Relaxed structures from a DFT study of a Si dangling bond (backed by two C and one N) near the interface of nitrided SiO2 on 4H-SiC(11-20)

They can include metastable forms and reference structures, such as a clean host or a free molecule. Learned potentials proposed many of the starting structures, and made any amorphous part.

A reaction's end (C68H5N12O60Si107, net moment 1 μB), relaxed in r2SCAN:
252
Lattice="10.6618 0 0 0 10.0772 0 0.2082 1.0451 27.3764" pbc="T T T"
Si 2.633 0.175 0.598
C 2.722 2.136 0.563
Si 0.947 2.886 0.636
Si 8.014 0.406 0.727
Si 9.949 5.391 0.681
Si 6.196 7.821 0.711
C 6.301 9.694 0.701
Si 6.266 2.859 0.782
Si 4.586 5.292 0.778
Si 0.933 7.847 0.771
N 7.852 2.156 0.908
N 0.874 4.649 0.852
N 6.21 4.611 0.898
N 4.622 7.044 0.907
N 10.007 7.142 0.899
N 1.003 9.61 0.851
C 0.039 2.133 2.132
C 8.932 4.673 2.123
C 3.616 9.665 2.128
Si 0.073 0.244 2.171
Si 5.374 0.269 2.2
C 5.346 2.152 2.245
Si 3.581 2.75 2.203
Si 8.91 2.783 2.175
C 3.581 4.647 2.22
Si 1.817 5.278 2.203
Si 7.163 5.29 2.198
C 1.872 7.159 2.22
C 7.202 7.177 2.152
Si 3.643 7.759 2.208
Si 8.977 7.805 2.18
C 8.96 9.706 2.157
Si 2.717 0.224 3.711
Si 8.067 0.254 3.734
C 2.692 2.124 3.728
C 8.062 2.157 3.75
Si 0.916 2.758 3.722
C 0.933 4.65 3.748
Si 9.819 5.288 3.726
C 9.828 7.19 3.749
Si 6.296 7.804 3.733
C 0.936 9.692 3.74
C 6.284 9.697 3.729
Si 6.269 2.773 3.763
C 6.283 4.666 3.759
Si 4.492 5.28 3.762
C 4.515 7.181 3.766
Si 0.955 7.799 3.754
Si 0.058 0.245 5.283
Si 5.392 0.245 5.272
C 0.048 2.139 5.276
C 5.379 2.14 5.289
Si 3.598 2.756 5.276
Si 8.937 2.767 5.289
C 3.602 4.646 5.291
C 8.937 4.657 5.273
Si 1.824 5.278 5.285
Si 7.162 5.289 5.29
C 1.839 7.176 5.288
C 7.173 7.183 5.276
Si 3.618 7.802 5.291
Si 8.947 7.806 5.286
C 3.612 9.691 5.265
C 8.943 9.694 5.278
C 2.714 2.138 6.821
C 8.046 2.143 6.828
Si 0.938 2.762 6.817
Si 6.268 2.767 6.824
C 0.939 4.651 6.824
C 6.272 4.656 6.827
Si 4.494 5.282 6.826
Si 9.828 5.286 6.817
C 4.501 7.179 6.829
C 9.834 7.18 6.821
Si 0.948 7.802 6.822
Si 6.278 7.805 6.814
C 0.945 9.691 6.827
C 6.275 9.693 6.813
Si 2.72 10.322 6.815
Si 8.053 10.325 6.818
C 7.169 7.18 8.348
C 5.379 2.142 8.356
C 10.712 2.138 8.359
Si 3.602 2.764 8.366
Si 8.935 2.763 8.367
C 3.605 4.653 8.363
C 8.937 4.652 8.357
Si 1.828 5.283 8.359
Si 7.162 5.287 8.36
C 1.837 7.178 8.354
Si 3.613 7.804 8.365
Si 8.945 7.803 8.355
C 3.608 9.694 8.36
C 8.943 9.692 8.359
Si 5.386 10.325 8.35
Si 10.719 10.322 8.371
C 2.711 2.14 9.914
C 8.042 2.141 9.909
Si 0.931 2.758 9.903
Si 6.264 2.768 9.891
C 0.937 4.648 9.896
C 6.272 4.657 9.897
Si 4.497 5.286 9.897
Si 9.822 5.28 9.898
C 4.508 7.183 9.904
C 9.838 7.175 9.888
Si 0.954 7.799 9.891
Si 6.285 7.806 9.885
C 0.946 9.689 9.922
C 6.277 9.694 9.881
Si 2.722 10.321 9.909
Si 8.055 10.323 9.899
C 10.704 2.134 11.441
C 5.381 2.152 11.423
C 8.923 4.646 11.444
C 3.618 4.661 11.435
Si 1.832 5.272 11.428
Si 7.15 5.291 11.436
C 1.848 7.179 11.414
C 7.177 7.187 11.415
Si 3.629 7.803 11.449
Si 8.964 7.804 11.424
C 8.94 9.696 11.441
Si 5.398 10.328 11.414
Si 3.591 2.769 11.457
Si 8.92 2.751 11.459
C 3.61 9.701 11.457
Si 10.717 10.313 11.476
C 2.666 2.148 13.042
C 8.017 2.13 13.037
Si 0.891 2.726 13.01
Si 6.248 2.775 12.98
C 0.93 4.63 12.975
C 6.265 4.665 13.015
Si 4.48 5.294 12.997
Si 9.844 5.289 12.955
C 4.552 7.176 13.015
C 9.887 7.176 12.956
Si 0.994 7.793 12.971
Si 6.318 7.801 12.975
C 6.292 9.697 12.954
Si 2.706 10.34 13.008
Si 8.069 10.302 13.01
C 0.95 9.681 13.078
N 2.011 7.11 14.237
N 10.573 2.009 14.324
N 5.223 2.146 14.259
N 3.49 4.63 14.312
N 7.322 7.142 14.276
N 9.009 9.584 14.349
Si 1.88 5.375 14.409
Si 8.935 7.822 14.436
Si 5.347 10.459 14.375
Si 8.992 2.774 14.524
Si 3.642 2.878 14.474
C 8.999 4.675 14.542
Si 7.241 5.382 14.462
Si 3.587 7.822 14.481
C 3.65 9.688 14.486
Si 10.598 10.333 14.565
H 3.14 10.044 15.391
O 6.347 10.118 15.588
O 0.917 5.157 15.728
O 9.644 7.116 15.746
H 8.431 2.291 15.832
O 6.468 4.918 15.804
Si 9.978 5.505 15.916
O 4.17 7.304 15.907
O 3.143 2.527 16.005
O 0.443 9.901 16.081
O 4.158 4.685 17.12
Si 5.744 5.038 17.225
Si 6.374 10.002 17.171
H 8.745 2.204 17.383
Si 3.327 3.334 17.419
O 9.533 5.063 17.408
Si 4.632 7.571 17.43
O 5.118 9.098 17.617
O 7.758 9.334 17.597
Si 0.542 9.965 17.715
O 6.347 1.388 17.797
O 5.849 6.555 17.759
O 0.45 1.436 18.132
O 1.892 3.605 18.082
O 6.404 3.984 18.248
O 1.957 9.393 18.252
O 4.196 2.527 18.534
O 3.433 7.303 18.479
O 10.075 9.158 18.568
Si 5.806 2.563 18.731
Si 0.954 2.673 19.018
Si 9.866 5.018 18.988
Si 8.522 9.287 19.013
O 0.428 6.038 19.316
Si 2.747 8.486 19.342
O 10.315 3.531 19.44
O 7.892 8.024 19.8
O 8.611 5.488 19.909
O 8.26 10.592 19.948
O 3.939 9.305 20.06
O 6.295 2.332 20.237
O 1.82 2.182 20.286
O 1.787 7.897 20.507
Si 0.658 6.777 20.744
Si 8.43 6.862 20.773
Si 7.2 1.204 20.969
O 9.9 7.394 21.237
Si 4.557 9.773 21.474
O 6.142 10.14 21.455
O 3.745 1.037 21.838
Si 2.355 1.839 21.754
O 1.036 5.698 21.898
O 7.46 6.625 22.034
O 8.049 1.957 22.128
O 1.178 0.977 22.473
O 4.299 8.581 22.536
O 2.658 3.167 22.635
O 9.681 4.109 22.644
O 7.001 4.218 22.941
Si 8.324 3.275 23.04
Si 0.179 5.148 23.164
Si 6.837 5.795 23.294
O 5.301 6.306 23.558
Si 4.939 7.883 23.841
O 10.176 6.362 23.97
O 6.392 8.534 24.055
Si 1.024 10.844 24.069
Si 2.317 3.392 24.2
O 1.201 4.541 24.25
O 10.135 10.721 24.436
O 1.911 9.587 24.521
O 8.585 2.79 24.572
O 7.687 5.984 24.67
O 1.65 2.058 24.824
O 8.886 8.26 25.045
O 7.561 10.526 25.015
O 3.604 3.749 25.091
Si 9.096 6.66 25.114
O 4.009 8.224 25.136
Si 8.896 1.335 25.194
Si 7.431 8.936 25.196
Si 2.851 9.175 25.769
Si 4.044 3.998 26.621
O 9.536 6.127 26.578
O 6.906 8.402 26.622
O 3.393 10.494 26.614
O 9.171 1.319 26.781
O 5.596 3.479 26.83
H 0.411 3.62 26.778
O 4.112 5.627 26.845
O 1.887 8.372 26.794
H 5.97 11.087 27.187

A reaction's end (C68H5N12O60Si107, net moment 1 μB), relaxed in r2SCAN:
252
Lattice="10.6618 0 0 0 10.0772 0 0.2082 1.0451 27.3764" pbc="T T T"
Si 2.633 0.174 0.591
C 2.722 2.135 0.557
Si 0.947 2.885 0.629
Si 8.014 0.405 0.719
Si 9.948 5.39 0.674
Si 6.195 7.82 0.703
C 6.301 9.694 0.694
Si 6.267 2.858 0.776
N 0.874 4.648 0.845
Si 4.587 5.292 0.772
Si 0.933 7.846 0.764
N 1.003 9.609 0.843
N 7.852 2.155 0.901
N 6.211 4.611 0.891
N 4.621 7.043 0.9
N 10.007 7.141 0.891
C 0.039 2.132 2.125
C 8.932 4.672 2.117
C 7.202 7.176 2.145
C 3.616 9.664 2.121
C 8.96 9.705 2.15
Si 0.073 0.243 2.163
Si 5.374 0.268 2.192
C 5.346 2.151 2.238
Si 3.58 2.749 2.196
Si 8.91 2.782 2.168
C 3.58 4.646 2.213
Si 1.817 5.277 2.196
Si 7.163 5.289 2.191
C 1.872 7.158 2.212
Si 3.643 7.758 2.201
Si 8.977 7.804 2.173
Si 2.717 0.223 3.704
Si 8.067 0.253 3.727
C 2.692 2.123 3.72
C 8.061 2.156 3.742
Si 0.916 2.757 3.715
C 0.932 4.649 3.74
Si 9.819 5.288 3.719
C 9.828 7.189 3.742
Si 0.955 7.798 3.747
Si 6.295 7.803 3.725
C 0.936 9.691 3.733
C 6.284 9.696 3.721
Si 6.269 2.772 3.756
C 6.282 4.665 3.752
Si 4.492 5.279 3.755
C 4.514 7.18 3.759
Si 0.058 0.244 5.275
Si 5.391 0.244 5.265
C 0.048 2.138 5.268
C 5.379 2.139 5.281
Si 3.597 2.755 5.269
Si 8.936 2.766 5.28
C 3.601 4.645 5.283
C 8.936 4.656 5.266
Si 1.824 5.277 5.278
Si 7.161 5.288 5.283
C 1.839 7.175 5.28
C 7.172 7.182 5.269
Si 3.617 7.801 5.284
Si 8.947 7.805 5.278
C 3.611 9.69 5.258
C 8.942 9.693 5.27
C 2.714 2.137 6.814
C 8.045 2.142 6.819
Si 0.938 2.761 6.81
Si 6.267 2.765 6.816
C 0.939 4.65 6.816
C 6.271 4.654 6.819
Si 4.493 5.281 6.819
Si 9.827 5.285 6.809
C 4.501 7.178 6.822
C 9.833 7.179 6.813
Si 0.948 7.801 6.814
Si 6.277 7.804 6.806
C 0.944 9.69 6.819
C 6.274 9.692 6.806
Si 2.72 10.321 6.808
Si 8.052 10.324 6.81
C 5.378 2.141 8.348
C 8.936 4.651 8.349
C 1.837 7.177 8.346
C 7.168 7.179 8.34
Si 8.944 7.801 8.347
Si 5.385 10.324 8.342
C 10.711 2.137 8.351
Si 3.602 2.763 8.358
Si 8.934 2.762 8.357
C 3.604 4.652 8.355
Si 1.827 5.282 8.352
Si 7.162 5.286 8.352
Si 3.612 7.803 8.358
C 3.607 9.693 8.352
C 8.942 9.691 8.35
Si 10.718 10.32 8.363
C 2.709 2.138 9.906
C 8.041 2.139 9.897
Si 0.93 2.757 9.895
Si 6.264 2.766 9.883
C 0.936 4.646 9.888
C 6.271 4.655 9.889
Si 4.496 5.284 9.889
Si 9.822 5.279 9.89
C 4.508 7.182 9.897
C 9.837 7.174 9.88
Si 0.953 7.798 9.883
Si 6.284 7.804 9.877
C 0.945 9.688 9.915
C 6.276 9.692 9.873
Si 2.721 10.319 9.902
Si 8.054 10.322 9.89
C 10.702 2.132 11.434
C 5.379 2.151 11.414
Si 3.591 2.767 11.449
Si 8.919 2.751 11.448
C 8.922 4.644 11.437
C 3.617 4.66 11.427
Si 1.831 5.271 11.42
Si 7.148 5.289 11.428
C 1.847 7.178 11.406
C 7.175 7.186 11.408
Si 3.628 7.802 11.441
Si 8.963 7.803 11.415
C 3.609 9.699 11.449
C 8.938 9.694 11.432
Si 5.396 10.326 11.407
Si 10.716 10.311 11.468
Si 9.844 5.287 12.946
C 9.886 7.175 12.945
C 6.29 9.695 12.947
C 2.666 2.147 13.034
C 8.011 2.124 13.017
Si 0.892 2.726 13.001
Si 6.245 2.773 12.971
C 0.929 4.628 12.967
C 6.264 4.663 13.007
Si 4.479 5.292 12.989
C 4.55 7.174 13.008
Si 0.993 7.792 12.962
Si 6.316 7.8 12.968
Si 2.704 10.338 13.001
Si 8.067 10.299 13
C 0.948 9.68 13.071
N 2.009 7.108 14.227
N 10.574 2.004 14.314
N 5.221 2.144 14.251
N 3.489 4.628 14.304
N 7.32 7.141 14.268
N 9.006 9.582 14.34
Si 1.879 5.373 14.401
Si 8.934 7.82 14.425
Si 5.346 10.457 14.369
Si 8.986 2.772 14.51
Si 3.641 2.876 14.467
C 8.997 4.681 14.537
Si 7.239 5.381 14.455
Si 3.584 7.819 14.474
C 3.649 9.685 14.479
Si 10.595 10.331 14.559
H 3.139 10.041 15.385
O 6.343 10.119 15.585
O 0.916 5.157 15.72
O 9.647 7.12 15.735
O 6.466 4.914 15.796
Si 9.979 5.51 15.909
O 4.161 7.294 15.9
O 3.142 2.526 15.998
O 0.439 9.904 16.077
H 8.625 2.331 17.044
O 4.155 4.686 17.108
Si 5.743 5.031 17.216
Si 6.36 9.994 17.167
Si 3.32 3.339 17.41
O 9.536 5.081 17.404
Si 4.626 7.557 17.422
O 5.108 9.084 17.605
O 7.749 9.335 17.595
Si 0.546 9.96 17.71
O 6.309 1.372 17.805
H 8.847 2.266 17.753
O 5.849 6.548 17.751
O 0.472 1.427 18.142
O 1.884 3.614 18.069
O 6.396 3.973 18.238
O 1.956 9.371 18.241
O 4.178 2.539 18.539
O 3.434 7.288 18.479
O 10.069 9.162 18.56
Si 5.789 2.559 18.731
Si 0.96 2.678 19.014
Si 9.869 5.023 18.983
Si 8.517 9.289 19.007
O 0.435 6.036 19.317
Si 2.749 8.475 19.337
O 10.312 3.53 19.427
O 7.894 8.028 19.801
O 8.614 5.491 19.905
O 8.257 10.6 19.935
O 3.939 9.302 20.051
O 6.288 2.335 20.235
O 1.825 2.203 20.287
O 1.791 7.894 20.508
Si 0.661 6.775 20.744
Si 8.433 6.864 20.77
Si 7.196 1.206 20.961
O 9.903 7.394 21.234
O 6.142 10.138 21.445
Si 4.556 9.771 21.464
O 3.747 1.037 21.826
Si 2.36 1.844 21.751
O 1.038 5.696 21.898
O 7.463 6.625 22.031
O 8.047 1.957 22.121
O 1.181 0.981 22.466
O 4.298 8.581 22.528
O 2.666 3.168 22.635
O 9.681 4.107 22.637
O 7 4.218 22.935
Si 8.322 3.274 23.034
Si 0.178 5.145 23.161
Si 6.837 5.795 23.288
O 5.3 6.306 23.55
Si 4.938 7.883 23.833
O 10.174 6.359 23.966
O 6.391 8.534 24.047
Si 1.025 10.844 24.062
Si 2.317 3.391 24.198
O 1.198 4.537 24.247
O 10.135 10.721 24.427
O 1.911 9.586 24.513
O 8.584 2.789 24.565
O 7.685 5.983 24.666
O 1.651 2.055 24.821
O 8.886 8.259 25.038
O 7.561 10.525 25.007
O 3.604 3.749 25.088
Si 9.094 6.659 25.109
O 4.008 8.223 25.128
Si 8.896 1.334 25.186
Si 7.43 8.935 25.189
Si 2.85 9.174 25.762
Si 4.044 3.998 26.617
O 9.535 6.125 26.573
O 6.905 8.401 26.614
O 3.393 10.493 26.607
O 9.172 1.318 26.773
O 5.597 3.478 26.824
H 0.411 3.619 26.772
O 4.112 5.627 26.839
O 1.886 8.371 26.786
H 5.97 11.086 27.179

A reaction's end (C68H5N12O60Si107, net moment 1 μB), relaxed in r2SCAN:
252
Lattice="10.6618 0 0 0 10.0772 0 0.2082 1.0451 27.3764" pbc="T T T"
Si 2.633 0.171 0.592
C 2.722 2.131 0.554
Si 0.947 2.881 0.628
Si 8.015 0.401 0.72
Si 9.949 5.387 0.675
Si 6.195 7.816 0.704
C 6.302 9.69 0.695
Si 6.266 2.854 0.774
N 0.875 4.644 0.845
Si 4.586 5.286 0.769
Si 0.934 7.842 0.765
N 1.004 9.606 0.844
N 7.852 2.152 0.902
N 6.211 4.606 0.889
N 4.621 7.038 0.9
N 10.008 7.137 0.892
C 0.04 2.128 2.125
C 8.933 4.668 2.117
C 7.203 7.172 2.145
C 3.617 9.659 2.121
Si 0.074 0.239 2.164
Si 5.375 0.264 2.193
C 5.346 2.147 2.237
Si 3.581 2.745 2.195
Si 8.91 2.778 2.169
C 3.581 4.642 2.212
Si 1.818 5.273 2.196
Si 7.163 5.285 2.19
C 1.873 7.154 2.213
Si 3.644 7.753 2.201
Si 8.978 7.8 2.174
C 8.961 9.701 2.15
Si 2.719 0.219 3.704
Si 8.068 0.248 3.728
C 2.693 2.118 3.72
C 8.063 2.151 3.743
Si 0.917 2.752 3.715
C 0.934 4.645 3.741
Si 9.82 5.283 3.72
C 9.829 7.184 3.743
Si 0.956 7.794 3.748
Si 6.297 7.799 3.726
C 0.938 9.687 3.733
C 6.285 9.691 3.721
Si 6.27 2.767 3.756
C 6.284 4.661 3.752
Si 4.493 5.274 3.755
C 4.516 7.175 3.759
Si 0.06 0.239 5.276
Si 5.394 0.239 5.266
C 0.05 2.133 5.268
C 5.381 2.134 5.282
Si 3.599 2.751 5.268
Si 8.938 2.761 5.283
C 3.603 4.64 5.283
C 8.938 4.651 5.268
Si 1.826 5.273 5.278
Si 7.163 5.283 5.284
C 1.841 7.17 5.281
C 7.174 7.177 5.269
Si 3.619 7.796 5.284
Si 8.949 7.8 5.279
C 3.613 9.685 5.258
C 8.945 9.688 5.271
C 2.717 2.132 6.814
C 8.048 2.136 6.822
Si 0.94 2.756 6.81
Si 6.27 2.76 6.818
C 0.941 4.644 6.817
C 6.274 4.649 6.821
Si 4.496 5.276 6.819
Si 9.83 5.279 6.811
C 4.504 7.172 6.822
C 9.836 7.173 6.815
Si 0.95 7.796 6.815
Si 6.28 7.798 6.807
C 0.947 9.685 6.819
C 6.277 9.687 6.806
Si 2.723 10.316 6.808
Si 8.055 10.319 6.812
C 5.382 2.136 8.349
C 1.84 7.171 8.347
C 7.171 7.174 8.34
Si 8.948 7.796 8.349
Si 5.389 10.319 8.343
C 10.715 2.131 8.35
Si 3.606 2.758 8.358
Si 8.938 2.756 8.362
C 3.607 4.647 8.356
C 8.939 4.645 8.353
Si 1.83 5.276 8.353
Si 7.165 5.28 8.355
Si 3.615 7.797 8.358
C 3.611 9.687 8.352
C 8.945 9.685 8.351
Si 10.721 10.315 8.364
C 2.715 2.133 9.905
C 8.045 2.133 9.905
Si 0.935 2.751 9.894
Si 6.268 2.761 9.886
C 0.94 4.641 9.89
C 6.275 4.65 9.893
Si 4.5 5.279 9.891
Si 9.825 5.272 9.895
C 4.512 7.176 9.897
C 9.841 7.167 9.882
Si 0.958 7.792 9.884
Si 6.288 7.798 9.877
C 0.949 9.682 9.914
C 6.28 9.687 9.873
Si 2.725 10.314 9.901
Si 8.058 10.316 9.892
C 5.386 2.147 11.418
C 10.708 2.126 11.428
Si 3.596 2.763 11.449
C 8.925 4.636 11.444
C 3.62 4.655 11.429
Si 1.834 5.266 11.423
Si 7.152 5.283 11.433
C 1.852 7.173 11.408
C 7.18 7.179 11.406
Si 3.633 7.797 11.442
Si 8.968 7.795 11.418
C 3.614 9.694 11.448
C 8.944 9.686 11.433
Si 5.401 10.323 11.405
Si 8.926 2.741 11.457
Si 10.721 10.306 11.467
C 6.295 9.689 12.943
C 2.667 2.142 13.028
C 8.027 2.114 13.034
Si 0.891 2.72 12.997
Si 6.259 2.769 12.978
C 0.931 4.623 12.97
C 6.269 4.659 13.016
Si 4.483 5.287 12.992
Si 9.843 5.278 12.958
C 4.556 7.17 13.009
C 9.892 7.166 12.951
Si 0.998 7.786 12.965
Si 6.323 7.797 12.964
Si 2.707 10.334 12.996
Si 8.075 10.292 13.002
C 0.953 9.674 13.07
N 5.211 2.132 14.24
N 2.016 7.103 14.232
N 10.58 2.006 14.302
N 3.492 4.623 14.306
N 7.331 7.146 14.26
N 9.015 9.579 14.34
Si 1.881 5.368 14.405
Si 8.943 7.819 14.428
Si 5.345 10.446 14.36
Si 3.634 2.872 14.461
Si 7.239 5.389 14.465
Si 3.591 7.817 14.473
C 3.649 9.682 14.474
Si 8.976 2.76 14.553
C 8.995 4.668 14.555
Si 10.602 10.337 14.554
H 7.16 2.892 15.287
H 3.141 10.039 15.38
O 6.35 10.123 15.574
O 0.92 5.154 15.726
O 9.648 7.114 15.742
O 6.424 5.036 15.816
H 8.61 2.177 15.885
Si 9.981 5.503 15.916
O 4.184 7.322 15.904
O 3.143 2.524 15.993
O 0.441 9.908 16.076
O 4.132 4.696 17.132
Si 5.709 5.085 17.242
Si 6.381 10.024 17.157
Si 3.324 3.325 17.411
O 9.54 5.062 17.41
Si 4.608 7.617 17.433
O 5.108 9.144 17.611
O 7.75 9.329 17.59
Si 0.513 9.991 17.71
O 6.412 1.425 17.761
O 5.797 6.587 17.819
O 0.348 1.461 18.118
O 1.887 3.573 18.077
O 6.398 4.012 18.229
O 1.939 9.483 18.281
O 3.377 7.364 18.445
O 4.216 2.511 18.503
O 10.065 9.148 18.556
Si 5.826 2.577 18.702
Si 0.926 2.664 19.01
Si 9.869 5.035 18.991
Si 8.514 9.284 19.006
O 0.427 6.061 19.316
Si 2.722 8.536 19.342
O 10.317 3.553 19.456
O 7.878 8.03 19.8
O 8.609 5.5 19.907
O 8.259 10.597 19.933
O 3.939 9.319 20.058
O 6.307 2.343 20.211
O 1.8 2.144 20.265
O 1.768 7.935 20.505
Si 0.651 6.803 20.743
Si 8.423 6.871 20.773
Si 7.203 1.215 20.954
O 9.889 7.411 21.236
O 6.14 10.16 21.449
Si 4.557 9.786 21.471
Si 2.339 1.832 21.741
O 3.737 1.044 21.838
O 1.035 5.723 21.895
O 7.455 6.631 22.034
O 8.055 1.969 22.111
O 1.168 0.966 22.464
O 4.304 8.589 22.529
O 2.631 3.169 22.613
O 9.686 4.118 22.638
O 7.004 4.221 22.936
Si 8.329 3.281 23.031
Si 0.182 5.16 23.158
Si 6.835 5.798 23.292
O 5.298 6.307 23.553
Si 4.939 7.886 23.834
O 10.174 6.368 23.967
O 6.393 8.535 24.047
Si 1.018 10.841 24.061
Si 2.311 3.393 24.185
O 1.207 4.553 24.241
O 10.131 10.715 24.43
O 1.91 9.588 24.516
O 8.588 2.789 24.561
O 7.685 5.987 24.668
O 1.64 2.061 24.809
O 8.885 8.263 25.044
O 7.556 10.528 25.009
O 3.602 3.74 25.078
Si 9.094 6.662 25.111
O 4.008 8.225 25.128
Si 8.894 1.334 25.186
Si 7.429 8.938 25.191
Si 2.85 9.174 25.763
Si 4.043 3.992 26.609
O 9.535 6.124 26.574
O 6.902 8.399 26.614
O 3.393 10.493 26.606
O 9.171 1.318 26.773
O 5.596 3.474 26.821
H 0.411 3.616 26.771
O 4.112 5.621 26.835
O 1.888 8.369 26.787
H 5.971 11.082 27.181
